Relaxed structures: Ba2SrB2O6

One point defect at a time was put into Ba2SrB2O6: Ba vacancy; Ba interstitial; Li interstitial. The perfect cell has 33 atoms. Its lattice was held, and the atoms relaxed.

Ba2SrB2O6 (C2/m), relaxed in PBEsol:
{"group": "C2/m", "cell": {"a": 9.753, "b": 5.453, "c": 6.836, "beta": 119.64}, "sites": [["B", "4i", 0.0502, 0.5, 0.7432], ["Ba", "4i", 0.2058, 0, 0.6831], ["O", "4i", 0.2123, 0.5, 0.8361], ["O", "8j", 0.0328, 0.2805, 0.2976], ["Sr", "2a", 0, 0, 0]]}

A neutral Ba vacancy in Ba2SrB2O6 (C2/m), 33-atom cell, spin-polarized, relaxed in r2SCAN:
32
Lattice="-3.4431 0 5.9758 6.3838 0 6.0336 4.9135 8.2382 0.0289" pbc="T T T"
O 4.246 6.47 1.071
B 3.472 5.359 1.366
O 4.086 4.244 1.908
Ba 1.667 2.705 2.05
O 2.245 6.576 4.007
Ba 4.6 2.694 4.203
O 2.273 1.192 4.341
O 2.094 4.222 4.317
O 7.187 7.046 4.37
B 2.9 0 4.55
B 2.784 5.409 4.487
O 4.184 0 5.051
O -0.973 2.825 5.195
O 3.94 5.413 5.224
Sr -2.974 0 5.763
Sr 1.342 2.64 6.076
Sr 6.256 5.598 6.105
O 3.617 2.872 7.017
O 8.531 5.367 7.046
O 5.716 1.769 7.075
O -1.099 0 7.284
B 4.942 2.879 7.371
B 0.198 0 7.73
Ba 3.63 0 7.887
O 0.869 1.184 7.943
O 5.556 3.994 7.913
O 5.782 7.054 7.972
Ba 3.138 5.533 8.055
O 3.715 1.662 10.012
Ba 6.07 5.544 10.207
O 3.564 4.016 10.321
B 4.254 2.829 10.492

A neutral Ba vacancy in Ba2SrB2O6 (C2/m), 33-atom cell, spin-polarized, relaxed in PBEsol:
32
Lattice="-3.4163 0 5.9215 6.3366 0 5.9802 4.8764 8.1797 0.0294" pbc="T T T"
O 4.224 6.435 1.073
B 3.45 5.32 1.362
O 4.066 4.204 1.909
Ba 1.66 2.679 2.036
O 2.221 6.537 3.95
Ba 4.562 2.662 4.174
O 2.256 1.196 4.29
O 2.062 4.18 4.26
O 7.132 6.983 4.319
B 2.757 5.368 4.443
B 2.889 0 4.503
O 4.177 0 5.013
O -0.975 2.81 5.175
O 3.901 5.37 5.204
Sr -2.951 0 5.699
Sr 1.328 2.621 6.013
Sr 6.205 5.559 6.042
O 3.586 2.854 6.945
O 5.685 1.745 7.024
O 8.463 5.326 6.974
O -1.099 0 7.22
B 4.91 2.86 7.313
B 0.2 0 7.667
Ba 3.603 0 7.804
O 0.877 1.186 7.877
O 5.526 3.976 7.86
O 5.753 6.994 7.907
Ba 3.12 5.5 7.987
O 3.681 1.642 9.901
Ba 6.022 5.517 10.125
O 3.522 3.999 10.21
B 4.217 2.812 10.394

A neutral Ba interstitial in Ba2SrB2O6 (C2/m), 33-atom cell, relaxed in r2SCAN:
34
Lattice="-3.4431 0 5.9758 6.3838 0 6.0336 4.9135 8.2382 0.0289" pbc="T T T"
O 4.161 4.27 1.961
O 4.161 6.714 1.961
Ba 1.831 2.634 2.118
B 3.382 5.492 2.469
O 7.539 6.972 3.912
B 2.936 5.492 4.175
Ba 4.565 2.855 4.258
Ba 4.565 8.129 4.258
O 2.185 1.049 4.375
O 2.097 4.263 4.535
O 2.097 6.721 4.535
B 7.908 8.168 4.515
O 4.195 5.492 5.024
O -0.78 2.778 5.242
O 9.047 8.207 5.3
Sr 6.486 5.492 5.515
Ba -0.003 5.492 5.754
Sr 1.486 2.559 6.137
Sr 6.399 0.187 6.166
O -1.211 0.102 7.041
O 5.826 3.712 7.048
O 5.826 7.272 7.048
O 3.702 2.645 7.07
B 0.104 0.09 7.417
B 5.018 2.656 7.446
Ba 3.153 5.492 7.513
O 8.365 5.492 7.685
O 0.707 1.161 8.049
Ba 3.301 0.112 8.123
O 5.62 1.585 8.078
Ba 6.258 5.492 8.828
O 4.096 4.012 9.888
O 3.655 1.697 10.38
B 4.465 2.816 10.491

A neutral Ba interstitial in Ba2SrB2O6 (C2/m), 33-atom cell, relaxed in PBEsol:
34
Lattice="-3.4163 0 5.9215 6.3366 0 5.9802 4.8764 8.1797 0.0294" pbc="T T T"
O 4.141 4.232 1.939
O 4.141 6.674 1.939
Ba 1.818 2.619 2.103
B 3.36 5.453 2.441
O 7.482 6.916 3.848
B 2.916 5.453 4.145
Ba 4.525 2.84 4.223
Ba 4.525 8.066 4.223
O 2.155 1.054 4.319
O 2.077 4.226 4.496
O 2.077 6.681 4.496
B 7.845 8.112 4.465
O 4.173 5.453 4.99
O -0.781 2.76 5.215
O 8.972 8.146 5.274
Sr 6.452 5.453 5.457
Ba 0.008 5.453 5.702
Sr 6.346 0.193 6.115
Sr 1.47 2.534 6.086
O -1.21 0.103 6.974
O 3.666 2.623 7.003
O 5.799 3.688 6.977
O 5.799 7.218 6.977
B 0.106 0.089 7.36
B 4.982 2.638 7.39
Ba 3.134 5.453 7.441
O 8.304 5.453 7.623
O 0.708 1.159 8.007
O 5.585 1.568 8.036
Ba 3.278 0.107 8.054
Ba 6.206 5.453 8.749
O 4.065 3.99 9.77
O 3.615 1.672 10.27
B 4.429 2.794 10.386

A neutral Li interstitial in Ba2SrB2O6 (C2/m), 33-atom cell, spin-polarized, relaxed in r2SCAN:
34
Lattice="-3.4431 0 5.9758 6.3838 0 6.0336 4.9135 8.2382 0.0289" pbc="T T T"
B 3.559 5.377 1.525
O 4.255 6.569 1.702
O 4.193 4.181 1.821
Ba 1.8 2.687 1.947
O 2.16 1.135 4.149
Ba 4.587 8.157 4.139
Ba 4.538 2.836 4.241
O 2.093 6.607 4.186
O 7.073 6.942 4.177
O 2.134 4.213 4.37
B 2.773 5.441 4.52
B 7.631 8.157 4.579
O -0.865 2.584 5.031
O 4.048 5.492 5.06
O 8.973 8.157 5.083
Sr 1.61 8.157 6.008
Sr 1.443 2.488 6.076
Sr 6.356 5.589 6.105
O 3.879 8.157 6.928
O 3.759 2.689 6.99
O 8.672 5.387 7.019
B 5.029 2.7 7.53
B 5.09 8.157 7.582
O 5.725 1.508 7.707
Ba 8.388 8.157 7.727
O 5.664 3.895 7.825
O 0.77 1.104 8.04
Ba 3.271 5.39 7.951
O 5.683 6.973 8.068
Li 6.22 8.157 9.413
O 3.564 1.47 10.191
Ba 6.008 5.241 10.246
O 3.604 3.863 10.375
B 4.243 2.636 10.525
